Relaxed structures: SnSb11

One point defect at a time was put into SnSb11: Sn vacancy; Sb interstitial. The perfect cell has 48 atoms. Its lattice was held, and the atoms relaxed.

SnSb11 (P3m1), relaxed in r2SCAN:
{"group": "P3m1", "cell": {"a": 4.314, "c": 23.252}, "sites": [["Sb", "1a", 0, 0, 0.2674], ["Sb", "1a", 0, 0, 0.4999], ["Sb", "1a", 0, 0, 0.7695], ["Sb", "1b", "1/3", "2/3", 0.0997], ["Sb", "1b", "1/3", "2/3", 0.333], ["Sb", "1b", "1/3", "2/3", 0.6015], ["Sb", "1b", "1/3", "2/3", 0.8356], ["Sb", "1c", "2/3", "1/3", 0.1661], ["Sb", "1c", "2/3", "1/3", 0.4345], ["Sb", "1c", "2/3", "1/3", 0.6671], ["Sb", "1c", "2/3", "1/3", 0.9384], ["Sn", "1a", 0, 0, 0.0004]]}

SnSb11 (P3m1), relaxed in PBEsol:
{"group": "P3m1", "cell": {"a": 4.29, "c": 22.217}, "sites": [["Sb", "1a", 0, 0, 0.2332], ["Sb", "1a", 0, 0, 0.4974], ["Sb", "1a", 0, 0, 0.7349], ["Sb", "1b", "1/3", "2/3", 0.0654], ["Sb", "1b", "1/3", "2/3", 0.3301], ["Sb", "1b", "1/3", "2/3", 0.5675], ["Sb", "1b", "1/3", "2/3", 0.8312], ["Sb", "1c", "2/3", "1/3", 0.1624], ["Sb", "1c", "2/3", "1/3", 0.4004], ["Sb", "1c", "2/3", "1/3", 0.6646], ["Sb", "1c", "2/3", "1/3", 0.9023], ["Sn", "1a", 0, 0, 0.9977]]}

A neutral Sn vacancy in SnSb11 (P3m1), 48-atom cell, relaxed in r2SCAN:
{"group": "P3m1", "cell": {"a": 8.629, "c": 23.252}, "sites": [["Sb", "1a", 0, 0, 0.2305], ["Sb", "1a", 0, 0, 0.4985], ["Sb", "1a", 0, 0, 0.7338], ["Sb", "1b", "1/3", "2/3", 0.1448], ["Sb", "1b", "1/3", "2/3", 0.3969], ["Sb", "1b", "1/3", "2/3", 0.6677], ["Sb", "1b", "1/3", "2/3", 0.9025], ["Sb", "1c", "2/3", "1/3", 0.0618], ["Sb", "1c", "2/3", "1/3", 0.3253], ["Sb", "1c", "2/3", "1/3", 0.5657], ["Sb", "1c", "2/3", "1/3", 0.8385], ["Sb", "3d", 0.0013, 0.5007, 0.7335], ["Sb", "3d", 0.0083, 0.5042, 0.2279], ["Sb", "3d", 0.1649, 0.3299, 0.0661], ["Sb", "3d", 0.166, 0.332, 0.8366], ["Sb", "3d", 0.1661, 0.3322, 0.5649], ["Sb", "3d", 0.1664, 0.3329, 0.3311], ["Sb", "3d", 0.3334, 0.1667, 0.6679], ["Sb", "3d", 0.335, 0.1675, 0.904], ["Sb", "3d", 0.3357, 0.1679, 0.165], ["Sb", "3d", 0.337, 0.1685, 0.3956], ["Sb", "3d", 0.5001, 0.0002, 0.4996], ["Sn", "3d", 0.0039, 0.502, 0.0025]]}

A neutral Sn vacancy in SnSb11 (P3m1), 48-atom cell, relaxed in PBEsol:
{"group": "P3m1", "cell": {"a": 8.58, "c": 22.217}, "sites": [["Sb", "1a", 0, 0, 0.2335], ["Sb", "1a", 0, 0, 0.4945], ["Sb", "1a", 0, 0, 0.7365], ["Sb", "1b", "1/3", "2/3", 0.1417], ["Sb", "1b", "1/3", "2/3", 0.4002], ["Sb", "1b", "1/3", "2/3", 0.6644], ["Sb", "1b", "1/3", "2/3", 0.9043], ["Sb", "1c", "2/3", "1/3", 0.0659], ["Sb", "1c", "2/3", "1/3", 0.3213], ["Sb", "1c", "2/3", "1/3", 0.5684], ["Sb", "1c", "2/3", "1/3", 0.8352], ["Sb", "3d", 0.0024, 0.5012, 0.7357], ["Sb", "3d", 0.0115, 0.5058, 0.2315], ["Sb", "3d", 0.158, 0.3159, 0.0664], ["Sb", "3d", 0.1654, 0.3308, 0.567], ["Sb", "3d", 0.1655, 0.331, 0.8338], ["Sb", "3d", 0.1664, 0.3328, 0.3293], ["Sb", "3d", 0.3337, 0.1669, 0.6655], ["Sb", "3d", 0.3357, 0.1679, 0.1633], ["Sb", "3d", 0.3363, 0.1681, 0.9059], ["Sb", "3d", 0.3393, 0.1697, 0.3986], ["Sb", "3d", 0.5001, 0.0003, 0.497], ["Sn", "3d", 0.0044, 0.5022, 0.0006]]}

A neutral Sb interstitial in SnSb11 (P3m1), 48-atom cell, relaxed in r2SCAN:
{"group": "P3m1", "cell": {"a": 8.629, "c": 23.252}, "sites": [["Sb", "1a", 0, 0, 0.0656], ["Sb", "1a", 0, 0, 0.2974], ["Sb", "1a", 0, 0, 0.5772], ["Sb", "1a", 0, 0, 0.8418], ["Sb", "1b", "1/3", "2/3", 0.2262], ["Sb", "1b", "1/3", "2/3", 0.4311], ["Sb", "1b", "1/3", "2/3", 0.5488], ["Sb", "1b", "1/3", "2/3", 0.7447], ["Sb", "1c", "2/3", "1/3", 0.1515], ["Sb", "1c", "2/3", "1/3", 0.3901], ["Sb", "1c", "2/3", "1/3", 0.685], ["Sb", "1c", "2/3", "1/3", 0.908], ["Sb", "3d", 0.0001, 0.5001, 0.8413], ["Sb", "3d", 0.0027, 0.5014, 0.0644], ["Sb", "3d", 0.1546, 0.3092, 0.3828], ["Sb", "3d", 0.1658, 0.3315, 0.6797], ["Sb", "3d", 0.1672, 0.3345, 0.908], ["Sb", "3d", 0.17, 0.34, 0.158], ["Sb", "3d", 0.3263, 0.1631, 0.7473], ["Sb", "3d", 0.3332, 0.1666, 0.511], ["Sb", "3d", 0.3399, 0.17, 0.2237], ["Sb", "3d", 0.5061, 0.0122, 0.32], ["Sb", "3d", 0.5169, 0.0337, 0.5849], ["Sn", "1b", "1/3", "2/3", 0.9994], ["Sn", "3d", 0.3306, 0.1653, 0.0012]]}

A neutral Sb interstitial in SnSb11 (P3m1), 48-atom cell, relaxed in PBEsol:
{"group": "P3m1", "cell": {"a": 8.58, "c": 22.217}, "sites": [["Sb", "1a", 0, 0, 0.0718], ["Sb", "1a", 0, 0, 0.3037], ["Sb", "1a", 0, 0, 0.5698], ["Sb", "1a", 0, 0, 0.8389], ["Sb", "1b", "1/3", "2/3", 0.2339], ["Sb", "1b", "1/3", "2/3", 0.4453], ["Sb", "1b", "1/3", "2/3", 0.5703], ["Sb", "1b", "1/3", "2/3", 0.7425], ["Sb", "1c", "2/3", "1/3", 0.1525], ["Sb", "1c", "2/3", "1/3", 0.3984], ["Sb", "1c", "2/3", "1/3", 0.6809], ["Sb", "1c", "2/3", "1/3", 0.9093], ["Sb", "3d", 0.0014, 0.5007, 0.8373], ["Sb", "3d", 0.0035, 0.5017, 0.0684], ["Sb", "3d", 0.1559, 0.3119, 0.3914], ["Sb", "3d", 0.1638, 0.3276, 0.6724], ["Sb", "3d", 0.1677, 0.3353, 0.9092], ["Sb", "3d", 0.1699, 0.3399, 0.1596], ["Sb", "3d", 0.3229, 0.1615, 0.7465], ["Sb", "3d", 0.3263, 0.1632, 0.4941], ["Sb", "3d", 0.3424, 0.1712, 0.23], ["Sb", "3d", 0.5052, 0.0104, 0.323], ["Sb", "3d", 0.5272, 0.0544, 0.5743], ["Sn", "1b", "1/3", "2/3", 0.9979], ["Sn", "3d", 0.3297, 0.1649, 0.9997]]}
